Relaxed structures from a DFT study of these cases:
- bis(cyclopentadienyl)dimethylhafnium adsorbed on a full inhibitor layer of acetylacetone (enol) (bound by Hacac + OH* → C5H7O2* + H2O; 3.3 per nm²) on amorphous HfO2 with 6.7 OH per nm²
- the reaction [C5H7O2]* + HfCp2Me2 → Me* + [C5H7O2]Hf(C5H5)2Me* (HfCp2Me2 = bis(cyclopentadienyl)dimethylhafnium) at a full inhibitor layer of acetylacetone (enol) (bound by Hacac + OH* → C5H7O2* + H2O; 3.3 per nm²) on amorphous HfO2 with 6.7 OH per nm²
- the reaction O-H* + HfCp2Me2 → O-Hf(C5H5)2Me* + CH4 (HfCp2Me2 = bis(cyclopentadienyl)dimethylhafnium) at a full inhibitor layer of acetylacetone (enol) (bound by Hacac + OH* → C5H7O2* + H2O; 3.3 per nm²) on amorphous HfO2 with 6.7 OH per nm²
- the reaction O-H* + HfCp2Me2 → O-Hf(C5H5)Me2* + CpH (HfCp2Me2 = bis(cyclopentadienyl)dimethylhafnium) at a full inhibitor layer of acetylacetone (enol) (bound by Hacac + OH* → C5H7O2* + H2O; 3.3 per nm²) on amorphous HfO2 with 6.7 OH per nm²
- bis(cyclopentadienyl)dimethylhafnium adsorbed on a full inhibitor layer of acetylacetone (enol) (bound by Hacac + OH* → C5H7O2* + H2O; 3.3 per nm²), less one molecule per cell, on amorphous HfO2 with 6.7 OH per nm²
- the reaction [C5H7O2]* + HfCp2Me2 → Me* + [C5H7O2]Hf(C5H5)2Me* (HfCp2Me2 = bis(cyclopentadienyl)dimethylhafnium) at a full inhibitor layer of acetylacetone (enol) (bound by Hacac + OH* → C5H7O2* + H2O; 3.3 per nm²), less one molecule per cell, on amorphous HfO2 with 6.7 OH per nm²
- the reaction O-H* + HfCp2Me2 → O-Hf(C5H5)2Me* + CH4 (HfCp2Me2 = bis(cyclopentadienyl)dimethylhafnium) at a full inhibitor layer of acetylacetone (enol) (bound by Hacac + OH* → C5H7O2* + H2O; 3.3 per nm²), less one molecule per cell, on amorphous HfO2 with 6.7 OH per nm²
- the reaction O-H* + HfCp2Me2 → O-Hf(C5H5)Me2* + CpH (HfCp2Me2 = bis(cyclopentadienyl)dimethylhafnium) at a full inhibitor layer of acetylacetone (enol) (bound by Hacac + OH* → C5H7O2* + H2O; 3.3 per nm²), less one molecule per cell, on amorphous HfO2 with 6.7 OH per nm²

They can include metastable forms and reference structures, such as a clean host or a free molecule. Learned potentials proposed many of the starting structures, and made any amorphous part.

A slab (C32H54Hf29O67), relaxed in r2SCAN+rVV10 with the first 49 atoms held:
182
Lattice="11.0452 0 0 -0.3012 10.8186 0 0 0 32.5" pbc="T T F"
H 3.936 6.808 6
O 4.147 7.473 6.655
H 0.503 1.544 7.021
H 2.618 3.776 7.005
O 1.034 0.885 7.479
O 1.971 3.436 7.627
H 6.892 8.544 7.691
O 1.544 9.102 7.87
O 9.528 8.735 8.066
Hf 3.057 7.979 8.209
H 4.377 10.627 8.22
O 2.018 6.307 8.3
O 4.565 9.685 8.312
O 6.901 8.257 8.61
Hf -0.088 9.996 8.559
O 10.165 4.413 8.75
Hf 2.333 1.742 8.914
O 4.261 1.958 8.916
Hf 1.026 4.792 8.981
H 6.879 6.044 8.958
O 9.872 0.572 9.287
O 6.962 5.309 9.578
O 7.571 2.533 9.751
Hf 8.725 8.243 9.782
O 1.72 0.124 9.932
Hf 5.617 9.168 10.042
O 1.548 3.061 10.13
Hf 8.717 4.309 10.109
O 3.958 7.954 10.117
Hf 5.618 2.347 10.356
O 9.403 6.454 10.389
O 10.53 9.066 10.431
O 5.564 0.263 10.567
Hf 8.797 1.012 10.78
O 7.66 9.826 10.836
O 0.983 5.385 10.872
O 5.046 4.194 10.951
O 6.887 7.56 10.973
O 9.74 2.813 11.216
Hf 6.206 5.764 11.69
O 1.466 8.172 11.661
Hf 0.733 10.249 11.7
Hf -0.152 6.857 11.828
Hf 0.517 3.438 11.92
O 7.726 4.499 11.956
O 4.279 2.079 12.061
O 6.846 1.814 12.203
Hf 3.387 7.977 12.179
O 5.192 9.052 12.168
O 9.992 0.179 12.234
O 1.022 1.502 12.36
O 4.183 6.154 12.369
O 10.278 5.049 12.579
O 2.797 10.193 12.606
Hf 5.18 0.315 12.688
Hf 4.037 3.958 12.789
O 9.4 8.114 12.776
Hf 7.347 8.692 12.787
O 2.044 4.138 13.15
O 6.783 6.864 13.499
Hf 7.409 3.179 13.602
O 5.778 4.332 13.605
O 6.667 10.448 13.587
O 0.442 9.907 13.707
O 0.407 6.864 13.894
Hf 10.735 1.07 13.962
O -0.069 3.152 14.158
O 8.82 1.755 14.283
O 3.007 8.121 14.277
O 4.387 0.214 14.639
O 3.784 2.818 14.567
Hf 10.247 5.13 14.555
O 8.282 4.752 14.733
Hf 10.111 8.597 14.696
Hf 2.228 10.131 14.7
O 7.937 8.694 14.873
Hf 1.863 3.337 15.033
O 1.504 1.237 15.077
O 6.506 1.868 15.146
Hf 7.905 0.197 15.278
O 3.222 5.318 15.31
H 4.968 6.684 15.252
O 9.617 10.503 15.321
Hf 7.506 6.639 15.441
Hf 1.841 6.863 15.376
O 9.57 6.813 15.579
O 0.776 4.983 15.825
O 0.952 8.662 15.849
Hf 4.712 1.769 15.969
O 5.467 6.503 16.067
O 6.102 10.312 16.634
H 6.376 3.984 16.728
O 3.168 0.2 16.839
O 5.439 3.704 16.763
O 2.977 3.135 16.888
Hf 4.068 5.144 17.082
O 7.534 5.18 17.114
H 0.491 0.431 17.288
O 8.553 0.958 17.294
O 2.748 6.862 17.305
O 7.894 7.799 17.342
H 0.775 9.66 17.617
H 4.092 9.305 17.715
H 2.583 2.963 17.753
C 2.503 0.367 17.934
C 6.076 10.001 17.877
H 2.592 7.445 18.049
H 5.301 8.069 17.989
C 0.812 10.685 17.993
O 5.112 1.568 18.142
H 9.563 9.409 18.201
C 8.061 5.125 18.266
C 8.701 7.461 18.256
C 4.99 9.074 18.284
H 7.969 3.012 18.387
C 8.312 0.556 18.471
O 5.226 5.95 18.787
C 8.801 6.176 18.794
H 10.632 8.135 18.824
C 9.608 8.517 18.818
C 6.993 10.479 18.808
O 2.956 4.558 18.895
C 7.826 3.873 19.037
H 0.403 10.768 18.997
C 3.042 0.972 19.069
C 4.356 1.463 19.142
H 9.877 1.834 19.205
H 6.776 3.862 19.342
H 4.792 9.097 19.356
C 9.211 1.056 19.574
H 9.397 6.017 19.685
H 9.339 8.77 19.848
H 6.876 10.186 19.844
H 9.818 0.227 19.939
H 8.461 3.807 19.919
H 2.432 0.999 19.961
C 4.984 6.214 20.003
C 2.89 4.956 20.101
H 6.596 7.615 20.11
H 8.633 1.432 20.421
H 0.811 4.665 20.418
H 1.734 9.418 20.394
C 4.906 1.913 20.465
H 4.906 3.008 20.49
H 5.942 1.582 20.553
C 3.822 5.814 20.681
C 6.05 6.944 20.771
H 1.811 3.301 20.88
C 1.754 4.392 20.9
H 0.139 7.364 21.046
H 6.77 6.211 21.149
H 0.493 0.776 21.234
H 4.316 1.55 21.307
C 1.774 8.845 21.309
H 5.634 7.484 21.622
H 3.691 6.111 21.713
C 0.926 7.773 21.661
H 8.662 9.979 21.675
H 1.756 4.738 21.931
H 1.932 0.987 22.227
C 0.868 0.726 22.262
C 2.676 9.055 22.375
H 3.428 9.829 22.422
H 9.146 7.461 22.452
C 8.933 9.663 22.67
H 0.355 1.515 22.822
C 1.31 7.316 22.948
C 9.189 8.337 23.081
Hf 0.345 9.567 23.293
C 2.398 8.106 23.383
H 0.854 6.504 23.496
H 9.275 0.762 23.797
C 9.093 10.509 23.794
H 2.905 8.022 24.332
C 9.53 8.364 24.454
C 9.454 9.707 24.896
H 2.373 10.521 25.013
H 9.788 7.51 25.062
C 1.325 10.258 25.186
H 1.118 0.336 25.557
H 9.656 10.054 25.897
H 1.309 9.526 26.001

A slab (C32H54Hf29O67), relaxed in r2SCAN+rVV10 with the first 49 atoms held:
182
Lattice="11.0452 0 0 -0.3012 10.8186 0 0 0 32.5" pbc="T T F"
H 3.936 6.808 6
O 4.147 7.473 6.655
H 0.503 1.544 7.021
H 2.618 3.776 7.005
O 1.034 0.885 7.479
O 1.971 3.436 7.627
H 6.892 8.544 7.691
O 1.544 9.102 7.87
O 9.528 8.735 8.066
Hf 3.057 7.979 8.209
H 4.377 10.627 8.22
O 2.018 6.307 8.3
O 4.565 9.685 8.312
O 6.901 8.257 8.61
Hf -0.088 9.996 8.559
O 10.165 4.413 8.75
Hf 2.333 1.742 8.914
O 4.261 1.958 8.916
Hf 1.026 4.792 8.981
H 6.879 6.044 8.958
O 9.872 0.572 9.287
O 6.962 5.309 9.578
O 7.571 2.533 9.751
Hf 8.725 8.243 9.782
O 1.72 0.124 9.932
Hf 5.617 9.168 10.042
O 1.548 3.061 10.13
Hf 8.717 4.309 10.109
O 3.958 7.954 10.117
Hf 5.618 2.347 10.356
O 9.403 6.454 10.389
O 10.53 9.066 10.431
O 5.564 0.263 10.567
Hf 8.797 1.012 10.78
O 7.66 9.826 10.836
O 0.983 5.385 10.872
O 5.046 4.194 10.951
O 6.887 7.56 10.973
O 9.74 2.813 11.216
Hf 6.206 5.764 11.69
O 1.466 8.172 11.661
Hf 0.733 10.249 11.7
Hf -0.152 6.857 11.828
Hf 0.517 3.438 11.92
O 7.726 4.499 11.956
O 4.279 2.079 12.061
O 6.846 1.814 12.203
Hf 3.387 7.977 12.179
O 5.192 9.052 12.168
O 9.985 0.179 12.237
O 1.017 1.499 12.358
O 4.183 6.153 12.371
O 10.278 5.049 12.571
O 2.795 10.191 12.603
Hf 5.181 0.314 12.689
Hf 4.038 3.957 12.791
O 9.399 8.116 12.778
Hf 7.347 8.695 12.788
O 2.044 4.136 13.15
O 6.78 6.867 13.495
Hf 7.411 3.175 13.605
O 5.779 4.327 13.61
O 6.667 10.448 13.594
O 0.439 9.908 13.707
O 0.41 6.862 13.891
Hf 10.727 1.07 13.962
O -0.073 3.152 14.152
O 8.815 1.75 14.306
O 3.005 8.121 14.279
Hf 10.247 5.132 14.546
O 4.378 0.218 14.634
O 3.782 2.82 14.575
O 8.286 4.751 14.708
Hf 10.11 8.599 14.698
Hf 2.224 10.128 14.699
O 7.936 8.697 14.879
Hf 1.859 3.338 15.032
O 1.498 1.242 15.073
O 6.509 1.86 15.157
H 4.967 6.641 15.229
Hf 7.899 0.182 15.3
O 3.222 5.318 15.308
O 9.616 10.502 15.324
Hf 7.502 6.638 15.436
Hf 1.838 6.859 15.376
O 9.565 6.812 15.565
O 0.77 4.98 15.823
O 0.955 8.662 15.851
Hf 4.715 1.765 15.969
O 5.461 6.484 16.052
O 6.047 10.286 16.6
H 6.379 3.982 16.744
O 3.151 0.215 16.84
O 5.44 3.699 16.768
O 2.962 3.158 16.9
Hf 4.069 5.137 17.084
O 7.559 5.157 17.071
H 0.493 0.487 17.222
O 2.719 6.827 17.32
O 7.882 7.778 17.349
O 8.528 0.828 17.37
H 4.01 9.201 17.573
H 0.72 9.714 17.627
H 2.571 2.97 17.763
C 5.975 9.937 17.833
C 2.479 0.398 17.927
H 5.236 7.994 17.897
C 0.774 10.751 17.967
O 5.103 1.562 18.131
H 8.833 3.028 18.064
C 8.286 5.063 18.109
H 2.528 7.412 18.053
C 8.746 7.444 18.214
C 4.888 8.989 18.179
H 9.535 9.421 18.278
C 8.209 0.436 18.534
C 9.006 6.131 18.62
C 8.338 3.724 18.746
O 5.298 5.909 18.747
C 6.851 10.387 18.811
H 7.323 3.337 18.879
C 9.529 8.525 18.891
H 0.634 0.05 18.951
O 3.005 4.559 18.952
C 3.027 1.004 19.062
C 4.346 1.485 19.133
H 10.551 8.188 19.067
H 4.649 9.002 19.244
H 9.889 1.493 19.369
H 9.703 5.966 19.431
C 9.038 0.906 19.705
H 8.865 3.744 19.699
H 6.686 10.075 19.835
H 9.095 8.759 19.867
H 2.415 1.044 19.953
C 5.187 6.073 19.996
H 2.068 9.411 20.142
C 3.068 4.856 20.185
H 6.576 7.674 20.161
H 9.394 0.045 20.273
H 5.246 2.981 20.337
H 8.429 1.508 20.382
C 4.922 1.942 20.44
H 7.213 6.115 20.613
H 5.81 1.342 20.653
H 1.004 4.651 20.661
C 4.089 5.62 20.75
C 6.328 6.752 20.69
H 1.963 3.21 20.946
C 1.365 9.129 20.911
C 1.966 4.298 21.041
H 1.778 6.964 21.171
H 4.222 1.857 21.271
H 0.647 0.231 21.398
H 3.958 10.188 21.355
C 1.205 7.833 21.455
H 4.326 8.498 21.644
C 0.464 9.991 21.57
H 6.115 6.963 21.737
H 4.076 5.804 21.816
H 2.071 4.566 22.092
C 4.062 9.436 22.145
C 0.189 7.892 22.434
C -0.256 9.229 22.522
H 2.332 1.213 22.848
H 4.911 9.723 22.774
H -0.163 7.065 23.034
H 10.035 9.608 23.197
Hf 2.143 9.258 23.284
C 2.241 0.624 23.769
H 1.275 0.892 24.213
H 2.18 6.261 24.207
H 4.583 7.452 24.224
H 3.02 0.968 24.457
C 2.416 7.209 24.665
C 3.685 7.829 24.687
C 1.509 8.05 25.362
C 3.563 9.051 25.384
H 0.46 7.854 25.528
H 4.348 9.776 25.532
C 2.223 9.183 25.81
H 1.811 10.02 26.352

A slab (C32H54Hf29O67), relaxed in r2SCAN+rVV10 with the first 49 atoms held:
182
Lattice="11.0452 0 0 -0.3012 10.8186 0 0 0 32.5" pbc="T T F"
H 3.936 6.808 6
O 4.147 7.473 6.655
H 0.503 1.544 7.021
H 2.618 3.776 7.005
O 1.034 0.885 7.479
O 1.971 3.436 7.627
H 6.892 8.544 7.691
O 1.544 9.102 7.87
O 9.528 8.735 8.066
Hf 3.057 7.979 8.209
H 4.377 10.627 8.22
O 2.018 6.307 8.3
O 4.565 9.685 8.312
O 6.901 8.257 8.61
Hf -0.088 9.996 8.559
O 10.165 4.413 8.75
Hf 2.333 1.742 8.914
O 4.261 1.958 8.916
Hf 1.026 4.792 8.981
H 6.879 6.044 8.958
O 9.872 0.572 9.287
O 6.962 5.309 9.578
O 7.571 2.533 9.751
Hf 8.725 8.243 9.782
O 1.72 0.124 9.932
Hf 5.617 9.168 10.042
O 1.548 3.061 10.13
Hf 8.717 4.309 10.109
O 3.958 7.954 10.117
Hf 5.618 2.347 10.356
O 9.403 6.454 10.389
O 10.53 9.066 10.431
O 5.564 0.263 10.567
Hf 8.797 1.012 10.78
O 7.66 9.826 10.836
O 0.983 5.385 10.872
O 5.046 4.194 10.951
O 6.887 7.56 10.973
O 9.74 2.813 11.216
Hf 6.206 5.764 11.69
O 1.466 8.172 11.661
Hf 0.733 10.249 11.7
Hf -0.152 6.857 11.828
Hf 0.517 3.438 11.92
O 7.726 4.499 11.956
O 4.279 2.079 12.061
O 6.846 1.814 12.203
Hf 3.387 7.977 12.179
O 5.192 9.052 12.168
O 9.985 0.18 12.237
O 1.018 1.5 12.359
O 4.184 6.152 12.369
O 10.279 5.049 12.575
O 2.795 10.191 12.605
Hf 5.178 0.314 12.689
Hf 4.037 3.957 12.79
O 9.398 8.115 12.778
Hf 7.347 8.694 12.786
O 2.043 4.137 13.148
O 6.78 6.867 13.497
Hf 7.409 3.176 13.604
O 5.779 4.328 13.608
O 6.666 10.449 13.592
O 0.438 9.907 13.706
O 0.406 6.863 13.894
Hf 10.73 1.07 13.962
O -0.072 3.152 14.154
O 8.817 1.751 14.301
O 3.006 8.119 14.276
O 4.38 0.213 14.638
O 3.782 2.816 14.567
Hf 10.247 5.133 14.551
O 8.284 4.754 14.719
Hf 10.113 8.596 14.699
Hf 2.222 10.127 14.7
O 7.935 8.696 14.878
Hf 1.86 3.335 15.029
O 1.5 1.237 15.075
O 6.506 1.86 15.152
H 4.964 6.678 15.244
Hf 7.901 0.186 15.292
O 3.222 5.317 15.304
O 9.617 10.5 15.324
Hf 7.5 6.642 15.437
Hf 1.843 6.859 15.377
O 9.565 6.813 15.578
O 0.776 4.979 15.822
O 0.954 8.663 15.847
Hf 4.71 1.765 15.968
O 5.464 6.498 16.059
O 6.071 10.298 16.621
H 6.378 3.987 16.727
O 3.149 0.197 16.842
O 5.442 3.7 16.757
O 2.973 3.138 16.888
Hf 4.068 5.134 17.08
O 7.54 5.172 17.087
H 0.482 0.379 17.24
O 8.55 0.873 17.344
O 2.745 6.851 17.305
O 7.871 7.792 17.351
H 4.032 9.277 17.647
H 0.765 9.638 17.689
H 2.575 2.963 17.75
C 2.483 0.369 17.934
H 5.237 8.039 17.921
C 6.013 9.971 17.859
H 2.577 7.431 18.049
C 0.79 10.686 17.995
O 5.094 1.566 18.135
H 8.593 3.03 18.176
C 8.178 5.088 18.179
C 8.704 7.454 18.241
C 4.918 9.038 18.228
H 9.614 9.378 18.193
C 8.26 0.481 18.513
C 8.891 6.153 18.712
C 8.148 3.764 18.85
O 5.258 5.91 18.768
C 6.907 10.433 18.817
O 2.959 4.568 18.897
C 9.526 8.536 18.875
H 0.656 0.014 18.981
H 7.109 3.449 18.992
C 3.019 0.991 19.064
C 4.329 1.492 19.132
H 10.517 8.158 19.13
H 9.926 1.598 19.299
H 4.699 9.041 19.297
H 9.547 5.985 19.556
C 9.124 0.957 19.656
H 8.677 3.771 19.801
H 9.044 8.888 19.79
H 6.76 10.135 19.848
H 2.403 1.033 19.952
C 5.008 6.222 19.971
C 2.881 5.02 20.084
H 6.589 7.651 20.058
H 9.559 0.1 20.173
H 5.051 3.07 20.348
H 1.354 9.354 20.274
H 8.523 1.503 20.386
C 4.874 1.994 20.437
H 0.792 4.766 20.36
H 5.842 1.521 20.622
C 3.822 5.883 20.643
C 6.091 6.944 20.721
H 1.763 3.427 20.939
C 1.718 4.518 20.886
H 6.847 6.215 21.029
C 1.594 8.88 21.214
H 0.498 0.938 21.309
H 4.201 1.815 21.275
H 0.041 7.299 21.394
H 5.707 7.446 21.609
H 3.683 6.22 21.66
C 0.899 7.806 21.809
H 1.695 4.931 21.891
H 3.354 10.049 21.901
H 8.929 8.582 21.971
C 2.655 9.245 22.074
H 1.988 1.177 22.22
C 0.933 0.898 22.314
H 9.125 0.388 22.539
H 0.436 1.676 22.904
C 9.166 9.04 22.919
C 1.527 7.51 23.045
C 2.623 8.394 23.199
C 9.093 10.419 23.225
Hf 0.481 9.732 23.344
H 1.235 6.736 23.74
H 3.296 8.426 24.04
C 9.579 8.356 24.091
H 9.718 7.29 24.186
C 9.473 10.587 24.572
H 2.59 10.75 24.898
H 9.859 0.71 25.093
C 9.767 9.315 25.111
C 1.598 10.377 25.176
H 1.371 0.368 25.689
H 1.757 9.583 25.915
H 10.102 9.116 26.117

A slab (C20H38Hf28O67), relaxed in r2SCAN+rVV10 with the first 49 atoms held:
153
Lattice="11.0452 0 0 -0.3012 10.8186 0 0 0 30" pbc="T T F"
H 3.936 6.808 6
O 4.147 7.473 6.655
H 0.503 1.544 7.021
H 2.618 3.776 7.005
O 1.034 0.885 7.479
O 1.971 3.436 7.627
H 6.892 8.544 7.691
O 1.544 9.102 7.87
O 9.528 8.735 8.066
Hf 3.057 7.979 8.209
H 4.377 10.627 8.22
O 2.018 6.307 8.3
O 4.565 9.685 8.312
O 6.901 8.257 8.61
Hf -0.088 9.996 8.559
O 10.165 4.413 8.75
Hf 2.333 1.742 8.914
O 4.261 1.958 8.916
Hf 1.026 4.792 8.981
H 6.879 6.044 8.958
O 9.872 0.572 9.287
O 6.962 5.309 9.578
O 7.571 2.533 9.751
Hf 8.725 8.243 9.782
O 1.72 0.124 9.932
Hf 5.617 9.168 10.042
O 1.548 3.061 10.13
Hf 8.717 4.309 10.109
O 3.958 7.954 10.117
Hf 5.618 2.347 10.356
O 9.403 6.454 10.389
O 10.53 9.066 10.431
O 5.564 0.263 10.567
Hf 8.797 1.012 10.78
O 7.66 9.826 10.836
O 0.983 5.385 10.872
O 5.046 4.194 10.951
O 6.887 7.56 10.973
O 9.74 2.813 11.216
Hf 6.206 5.764 11.69
O 1.466 8.172 11.661
Hf 0.733 10.249 11.7
Hf -0.152 6.857 11.828
Hf 0.517 3.438 11.92
O 7.726 4.499 11.956
O 4.279 2.079 12.061
O 6.846 1.814 12.203
Hf 3.387 7.977 12.179
O 5.192 9.052 12.168
O 9.989 0.181 12.236
O 1.02 1.501 12.362
O 4.183 6.153 12.369
O 10.279 5.048 12.577
O 2.797 10.193 12.606
Hf 5.177 0.313 12.689
Hf 4.037 3.957 12.79
O 9.398 8.115 12.777
Hf 7.347 8.693 12.787
O 2.043 4.135 13.15
O 6.782 6.866 13.498
Hf 7.41 3.177 13.602
O 5.778 4.329 13.607
O 6.666 10.448 13.592
O 0.44 9.907 13.706
O 0.406 6.865 13.891
Hf 10.733 1.07 13.964
O -0.069 3.152 14.16
O 8.819 1.753 14.294
O 3.01 8.118 14.273
O 4.383 0.21 14.643
O 3.782 2.812 14.569
Hf 10.247 5.131 14.553
O 8.285 4.754 14.72
Hf 10.112 8.596 14.697
Hf 2.222 10.129 14.704
O 7.936 8.695 14.878
Hf 1.862 3.336 15.034
O 1.503 1.234 15.08
O 6.506 1.864 15.15
Hf 7.905 0.191 15.288
O 3.22 5.31 15.301
H 4.964 6.71 15.257
O 9.617 10.501 15.32
Hf 7.506 6.644 15.44
Hf 1.844 6.862 15.368
O 9.569 6.813 15.576
O 0.778 4.984 15.824
O 0.955 8.662 15.841
Hf 4.712 1.763 15.969
O 5.466 6.505 16.064
O 6.09 10.318 16.633
O 5.439 3.706 16.75
H 6.375 3.99 16.711
O 3.149 0.19 16.851
O 2.975 3.138 16.897
Hf 4.066 5.139 17.071
O 7.533 5.179 17.082
H 0.475 0.287 17.328
O 8.575 0.899 17.333
O 2.773 6.885 17.281
O 7.898 7.8 17.358
H 4.064 9.305 17.693
H 0.827 9.555 17.711
H 2.569 2.948 17.752
H 5.275 8.062 17.923
C 6.047 9.996 17.873
C 2.496 0.334 17.955
H 2.636 7.498 18.003
C 0.826 10.594 18.047
O 5.089 1.577 18.139
H 8.427 3.015 18.224
C 8.119 5.091 18.205
C 8.683 7.448 18.287
C 4.963 9.056 18.253
H 9.612 9.362 18.313
C 8.298 0.512 18.506
O 5.254 5.887 18.783
C 8.831 6.143 18.76
C 6.944 10.468 18.823
C 8.016 3.777 18.887
O 2.902 4.633 18.877
H 6.961 3.524 19.026
C 9.478 8.515 18.98
C 3.027 0.975 19.078
C 4.329 1.496 19.139
H 0.426 10.692 19.052
H 9.943 1.669 19.27
H 10.449 8.125 19.29
H 4.767 9.049 19.325
C 9.177 0.991 19.638
H 9.423 5.973 19.65
H 8.536 3.77 19.844
H 8.946 8.857 19.872
H 6.805 10.174 19.855
H 2.425 0.987 19.976
C 2.769 5.191 20.011
C 4.975 6.249 19.963
H 9.657 0.136 20.117
H 0.656 5.138 20.116
H 6.606 7.613 20.105
H 8.58 1.491 20.402
C 4.87 2.013 20.44
H 4.917 3.106 20.384
H 5.892 1.65 20.568
C 3.731 6.028 20.578
C 1.505 4.863 20.748
C 6.074 6.908 20.744
H 1.446 3.782 20.898
H 6.8 6.143 21.036
H 4.258 1.729 21.294
H 3.564 6.416 21.573
H 5.702 7.403 21.64
H 1.432 5.37 21.709

A slab (C32H54Hf29O67), relaxed in r2SCAN+rVV10 with the first 49 atoms held:
182
Lattice="11.0452 0 0 -0.3012 10.8186 0 0 0 32.5" pbc="T T F"
H 3.936 6.808 6
O 4.147 7.473 6.655
H 0.503 1.544 7.021
H 2.618 3.776 7.005
O 1.034 0.885 7.479
O 1.971 3.436 7.627
H 6.892 8.544 7.691
O 1.544 9.102 7.869
O 9.528 8.735 8.066
Hf 3.057 7.979 8.209
H 4.377 10.627 8.22
O 2.018 6.307 8.3
O 4.565 9.685 8.312
O 6.901 8.257 8.61
Hf -0.088 9.996 8.559
O 10.165 4.413 8.75
Hf 2.333 1.742 8.914
O 4.261 1.958 8.916
Hf 1.026 4.792 8.981
H 6.879 6.044 8.958
O 9.872 0.572 9.287
O 6.962 5.309 9.578
O 7.571 2.533 9.751
Hf 8.725 8.243 9.782
O 1.72 0.124 9.932
Hf 5.617 9.168 10.042
O 1.548 3.061 10.13
Hf 8.717 4.309 10.109
O 3.958 7.954 10.117
Hf 5.618 2.347 10.356
O 9.403 6.454 10.389
O 10.53 9.066 10.431
O 5.564 0.263 10.567
Hf 8.797 1.012 10.78
O 7.66 9.826 10.836
O 0.983 5.385 10.872
O 5.046 4.194 10.951
O 6.887 7.56 10.973
O 9.74 2.813 11.216
Hf 6.206 5.764 11.69
O 1.466 8.172 11.661
Hf 0.733 10.249 11.7
Hf -0.152 6.857 11.828
Hf 0.517 3.438 11.92
O 7.726 4.499 11.956
O 4.279 2.079 12.061
O 6.846 1.814 12.203
Hf 3.387 7.977 12.179
O 5.192 9.052 12.168
O 9.987 0.162 12.226
O 1.018 1.494 12.374
O 4.156 6.137 12.403
O 10.275 5.047 12.566
O 2.809 10.172 12.614
Hf 5.199 0.315 12.684
O 9.405 8.132 12.747
Hf 4.02 3.944 12.777
Hf 7.347 8.694 12.779
O 2.035 4.12 13.194
O 6.867 6.834 13.41
Hf 7.417 3.183 13.629
O 5.763 4.298 13.611
O 6.624 10.446 13.617
O 0.457 9.897 13.714
O 0.423 6.899 13.859
Hf 10.675 1.03 13.952
O 10.918 3.113 14.144
O 8.762 1.683 14.301
O 3.078 8.129 14.311
Hf 10.272 5.152 14.529
O 4.318 0.439 14.576
O 8.322 4.692 14.744
Hf 10.095 8.568 14.672
Hf 2.256 10.179 14.682
O 3.718 3.079 14.757
O 7.952 8.703 14.843
O 1.462 1.17 15.093
Hf 1.756 3.207 15.078
H 4.891 7.308 15.198
Hf 7.891 0.11 15.336
O 6.502 1.953 15.286
O 9.62 10.479 15.335
Hf 7.419 6.607 15.409
Hf 1.856 6.955 15.415
O 9.589 6.798 15.532
O 0.938 5.021 15.629
O 5.527 6.912 15.803
O 0.974 8.641 15.874
Hf 4.724 1.889 16.033
O 5.931 10.058 16.426
O 3.262 0.23 16.796
H 9.473 2.938 16.833
O 2.88 6.205 16.919
H 10.974 2.023 16.973
H 5.673 4.349 17.025
O 7.129 5.156 17.027
O 4.819 3.87 17.145
H 3.949 8.68 17.101
O 2.433 3.162 17.15
O 7.951 7.665 17.297
O 8.337 0.552 17.396
C 10.386 2.831 17.415
H 10.937 3.769 17.433
H 0.404 10.733 17.407
C 5.814 9.592 17.607
H 1.874 2.707 17.791
H 5.078 7.657 17.948
C 4.684 8.675 17.899
H 1.217 9.297 17.942
C 2.74 0.2 17.981
O 5.322 1.487 18.047
H 7.618 2.801 18.091
C 7.854 4.926 18.054
C 8.763 7.186 18.139
Hf 3.363 4.865 18.235
H 9.756 9.067 18.232
C 1.117 10.364 18.151
H 10.127 2.54 18.43
C 8.794 5.838 18.523
C 7.722 10.817 18.508
C 6.686 9.915 18.655
C 7.588 3.651 18.774
H 10.731 7.689 18.794
C 9.732 8.132 18.788
H 4.231 8.927 18.854
C 3.384 0.701 19.102
C 4.686 1.221 19.104
H 6.574 3.709 19.168
H 0.734 10.499 19.159
H 9.459 5.543 19.321
H 9.905 0.235 19.485
O 4.992 5.33 19.491
O 2.601 6.605 19.451
H 8.285 3.503 19.596
H 6.506 9.465 19.623
C 8.845 0.378 19.701
O 2.348 3.924 19.789
H 9.453 8.337 19.827
H 8.712 1.438 19.928
H 2.886 0.578 20.048
H 2.508 9.317 20.23
H 0.808 1.357 20.329
H 6.442 1.485 20.28
C 5.364 1.513 20.407
C 3.083 7.299 20.384
C 5.217 6.086 20.512
H 0.296 6.199 20.453
H 7.344 6.067 20.559
H 8.275 10.609 20.577
H 5.085 2.529 20.712
H 1.209 8.276 20.795
C 2.278 8.466 20.876
H 9.744 4.088 20.974
C 4.351 7.071 20.953
H 5.059 0.823 21.194
C 6.507 5.851 21.229
C 0.892 1.349 21.408
C 0.202 5.686 21.397
H 6.582 4.795 21.5
Hf 1.722 3.742 21.582
C 10.431 4.558 21.662
H 3.113 1.536 21.784
H 4.652 7.677 21.797
H 2.531 8.758 21.895
H 9.868 0.905 22.075
H 6.592 6.457 22.128
C 2.104 1.466 22.17
C 10.911 1.028 22.322
H 4.426 3.674 22.363
C 0.966 5.941 22.559
H 1.713 6.707 22.68
C 3.558 4.206 22.772
H 3.825 5.262 22.83
C 10.666 4.151 23
C 1.776 1.259 23.529
H 10.217 3.303 23.489
C 0.595 4.999 23.548
C 0.411 0.957 23.61
H 3.423 3.846 23.797
H 2.472 1.318 24.353
H 10.905 0.767 24.519
H 1.02 4.923 24.537
